Relaxed surfaces of FeNi5Ge3 (P63/mcm)

Miller indices refer to the conventional cell with roughly a = 6.9 Å, c = 5.0 Å. A slab's termination, or an adsorbate's site, needn't be the most stable one. Unless it was free, the lattice is the bulk crystal's, which may come from another functional.

A (10-10) slab (4 Fe, 12 Ge and 20 Ni atoms, net moment 12.8 μB), relaxed in r2SCAN:
36
Lattice="5.0542 0 0 0 6.9451 0 0 0 24.3299" pbc="T T F"
Ge 1.264 1.999 6.93
Ge 3.791 4.946 6.93
Ni 3.791 2.576 7.083
Ni 1.264 4.369 7.083
Ni 0 0 7.384
Ni 2.527 0 7.384
Ge 3.791 1.107 9.037
Ge 1.264 5.838 9.037
Fe 0 3.473 9.057
Fe 2.527 3.473 9.057
Ni 1.264 1.256 9.289
Ni 3.791 5.689 9.289
Ni 3.791 2.329 10.994
Ni 1.264 4.616 10.994
Ni 0 0 11.248
Ni 2.527 0 11.248
Ge 1.264 2.289 11.31
Ge 3.791 4.656 11.31
Ge 3.791 1.183 13.02
Ge 1.264 5.762 13.02
Ni 0 3.473 13.082
Ni 2.527 3.473 13.082
Ni 1.264 1.143 13.336
Ni 3.791 5.802 13.336
Ni 3.791 2.217 15.041
Ni 1.264 4.728 15.041
Fe 0 0 15.273
Fe 2.527 0 15.273
Ge 1.264 2.366 15.293
Ge 3.791 4.579 15.293
Ni 0 3.473 16.946
Ni 2.527 3.473 16.946
Ni 1.264 0.896 17.247
Ni 3.791 6.049 17.247
Ge 3.791 1.473 17.4
Ge 1.264 5.472 17.4

A (0001) slab (6 Fe, 18 Ge and 30 Ni atoms, net moment 16.2 μB), relaxed in r2SCAN with the first 21 atoms held:
54
Lattice="6.9451 0 0 -3.4725 6.0146 0 0 0 29.3025" pbc="T T F"
Fe 0 0 12.124
Ni 3.473 2.005 12.124
Ni 0 4.01 12.124
Ni 2.237 0 13.388
Ge 4.534 0 13.388
Ni -1.118 1.937 13.388
Ge 1.205 2.088 13.388
Ge -2.267 3.927 13.388
Ni 2.354 4.077 13.388
Fe 0 0 14.651
Ni 3.473 2.005 14.651
Ni 0 4.01 14.651
Ge 2.411 0 15.915
Ni 4.708 0 15.915
Ni 1.118 1.937 15.915
Ge -1.205 2.088 15.915
Ge 2.267 3.927 15.915
Ni -2.354 4.077 15.915
Fe 0 0 17.178
Ni 3.473 2.005 17.178
Ni 0 4.01 17.178
Fe 0 0 7.344
Ge 4.501 0 8.145
Ge 1.222 2.117 8.145
Ge -2.25 3.898 8.145
Ni 2.222 0 8.512
Ni -1.111 1.924 8.512
Ni 2.362 4.09 8.512
Ni 3.473 2.005 9.496
Ni 0 4.01 9.496
Fe 0 0 9.676
Ni 4.691 0 10.75
Ni 1.127 1.952 10.75
Ni -2.346 4.063 10.75
Ge 2.409 0 10.883
Ge -1.204 2.086 10.883
Ge 2.268 3.929 10.883
Ge 4.496 0 18.432
Ge 1.225 2.121 18.432
Ge -2.248 3.893 18.432
Ni 2.186 0 18.543
Ni -1.093 1.893 18.543
Ni 2.38 4.122 18.543
Ni 3.473 2.005 19.607
Ni 0 4.01 19.607
Fe 0 0 19.829
Ni 4.659 0 20.815
Ni 1.143 1.98 20.815
Ni -2.329 4.034 20.815
Ge 2.328 0 21.309
Ge -1.164 2.016 21.309
Ge 2.309 3.999 21.309
Ni 3.473 2.005 21.92
Ni 0 4.01 21.92

A (11-22) slab (10 Fe, 30 Ge and 50 Ni atoms, net moment 32.7 μB), relaxed in r2SCAN with the first 30 atoms held:
90
Lattice="8.5895 0 0 0 12.0292 0 0 0 23.1068" pbc="T T F"
Ge 3.371 3.927 9.823
Ni 7.691 6.015 9.805
Ge 3.371 8.102 9.823
Ge 3.255 0 9.907
Ni 7.596 1.937 9.874
Ni 7.596 10.092 9.874
Ge 5.717 2.088 11.241
Ni 1.492 4.077 11.19
Ge 5.833 6.015 11.157
Ni 1.492 7.952 11.19
Ge 5.717 9.942 11.241
Ni 1.398 0 11.259
Fe 7.435 0 11.553
Ni 3.14 2.005 11.553
Ni 7.435 4.01 11.553
Fe 3.14 6.015 11.553
Ni 7.435 8.019 11.553
Ni 3.14 10.024 11.553
Ni 4.883 0 11.848
Ge 0.563 2.088 11.866
Ni 4.788 4.077 11.917
Ni 4.788 7.952 11.917
Ge 0.563 9.942 11.866
Ge 0.448 6.015 11.95
Ge 3.025 0 13.2
Ni 7.274 1.937 13.233
Ni 7.274 10.092 13.233
Ge 2.909 3.927 13.284
Ni 7.179 6.015 13.302
Ge 2.909 8.102 13.284
Ge 3.05 6.015 7.07
Ge 2.701 2.104 7.163
Ge 2.701 9.926 7.163
Ni 7.026 0 7.316
Ni 7.154 4.191 7.401
Ni 7.154 7.838 7.401
Fe 4.506 0 7.473
Ge 6.166 2.145 7.484
Ni 4.373 3.965 7.542
Fe 0.223 6.015 7.467
Ge 5.825 6.015 7.475
Ni 4.373 8.064 7.542
Ge 6.166 9.884 7.484
Ni 0.109 2.04 7.626
Ni 0.109 9.99 7.626
Ni 2.037 0 7.789
Ni 1.86 4.134 7.819
Ni 1.86 7.895 7.819
Ge 0.088 0 9.002
Ni 4.378 1.921 9.098
Ni 4.378 10.109 9.098
Ge 8.569 3.921 9.189
Ge 8.569 8.108 9.189
Ni 4.266 6.015 9.267
Fe 5.955 0 9.475
Ni 1.699 2.005 9.534
Fe 1.671 6.015 9.51
Ni 1.699 10.024 9.534
Ni 5.872 3.994 9.59
Ni 5.872 8.036 9.59
Ni 0.409 3.994 13.517
Ni 0.409 8.036 13.517
Fe 0.326 0 13.632
Ni 4.582 2.005 13.572
Fe 4.609 6.015 13.597
Ni 4.582 10.024 13.572
Ni 2.014 6.015 13.839
Ge 6.301 3.921 13.918
Ge 6.301 8.108 13.918
Ni 1.903 1.921 14.009
Ni 1.903 10.109 14.009
Ge 6.192 0 14.105
Ni 4.244 0 15.318
Ni 4.42 4.134 15.288
Ni 4.42 7.895 15.288
Ni 6.171 2.04 15.481
Ni 6.171 9.99 15.481
Fe 1.774 0 15.633
Ge 0.115 2.145 15.622
Ni 1.907 3.965 15.564
Ge 0.455 6.015 15.632
Fe 6.058 6.015 15.64
Ni 1.907 8.064 15.564
Ge 0.115 9.884 15.622
Ni 7.716 4.191 15.706
Ni 7.716 7.838 15.706
Ni 7.843 0 15.791
Ge 3.58 2.104 15.943
Ge 3.58 9.926 15.943
Ge 3.23 6.015 16.037

A (10-12) slab (10 Fe, 30 Ge and 50 Ni atoms, net moment 30.9 μB), relaxed in r2SCAN with the first 32 atoms held:
90
Lattice="6.9451 0 0 0 13.0479 0 0 0 25.789" pbc="T T F"
Ni 3.473 4.785 10.953
Ni 0 11.309 10.953
Ni 5.827 0.661 11.315
Ni 4.591 7.185 11.315
Ge 1.205 0.523 11.373
Ge 2.267 7.046 11.373
Fe 0 2.937 11.73
Fe 3.473 9.461 11.73
Ni 1.118 5.212 12.144
Ge 5.74 5.351 12.086
Ni 2.354 11.736 12.144
Ge 4.678 11.875 12.086
Ni 3.473 1.088 12.506
Ni 0 7.612 12.506
Ge 2.411 3.426 12.894
Ni 4.708 3.426 12.894
Ge 1.062 9.95 12.894
Ni 5.709 9.95 12.894
Ni 3.473 5.764 13.283
Ni 0 12.288 13.283
Ni 1.118 1.64 13.645
Ni 2.354 8.164 13.645
Ge 5.74 1.501 13.703
Ge 4.678 8.025 13.703
Fe 0 3.916 14.059
Fe 3.473 10.439 14.059
Ge 1.205 6.33 14.416
Ge 2.267 12.854 14.416
Ni 5.827 6.191 14.474
Ni 4.591 12.715 14.474
Ni 3.473 2.067 14.836
Ni 0 8.591 14.836
Fe 0.009 1.203 7.243
Ge 5.712 3.554 7.449
Ge 4.68 10.032 7.52
Ni 1.142 3.309 7.736
Ni 2.336 9.804 7.801
Ge 2.462 1.341 7.925
Ni 6.91 5.599 8.035
Ni 3.471 12.111 8.013
Ge 1.01 7.885 8.065
Ni 4.734 1.491 8.293
Ni 5.665 8.03 8.371
Ni 3.554 3.723 8.638
Ni 6.878 10.225 8.646
Ge 5.748 12.431 8.605
Ge 4.647 5.966 8.713
Ni 2.387 6.251 9.021
Ni 1.061 12.78 8.994
Fe 3.461 8.42 9.348
Fe 6.927 1.969 9.454
Ge 1.239 4.421 9.763
Ge 2.222 10.967 9.776
Ni 5.804 4.263 9.915
Ni 4.605 10.801 9.92
Ni 3.417 0.142 10.206
Ni 0.044 6.657 10.219
Ni 2.209 2.441 10.505
Ge 4.51 2.413 10.541
Ni 1.268 8.978 10.549
Ge 5.901 8.953 10.568
Ge 4.51 4.439 15.248
Ni 1.268 10.922 15.24
Ge 5.901 10.947 15.221
Ni 2.209 4.412 15.284
Ni 0.044 0.195 15.57
Ni 3.417 6.711 15.583
Ni 5.804 2.589 15.874
Ni 4.605 9.099 15.869
Ge 1.239 2.431 16.026
Ge 2.222 8.933 16.013
Fe 6.927 4.883 16.335
Fe 3.461 11.48 16.441
Ni 2.387 0.601 16.768
Ni 1.061 7.12 16.795
Ge 4.647 0.886 17.076
Ni 6.878 9.675 17.143
Ni 3.554 3.129 17.151
Ge 5.748 7.469 17.184
Ni 5.665 11.87 17.418
Ni 4.734 5.361 17.496
Ge 1.01 12.015 17.724
Ni 6.91 1.253 17.754
Ni 3.471 7.789 17.776
Ge 2.462 5.511 17.864
Ni 2.336 10.096 17.988
Ni 1.142 3.543 18.053
Ge 5.712 3.298 18.34
Ge 4.68 9.868 18.269
Fe 0.009 5.649 18.546
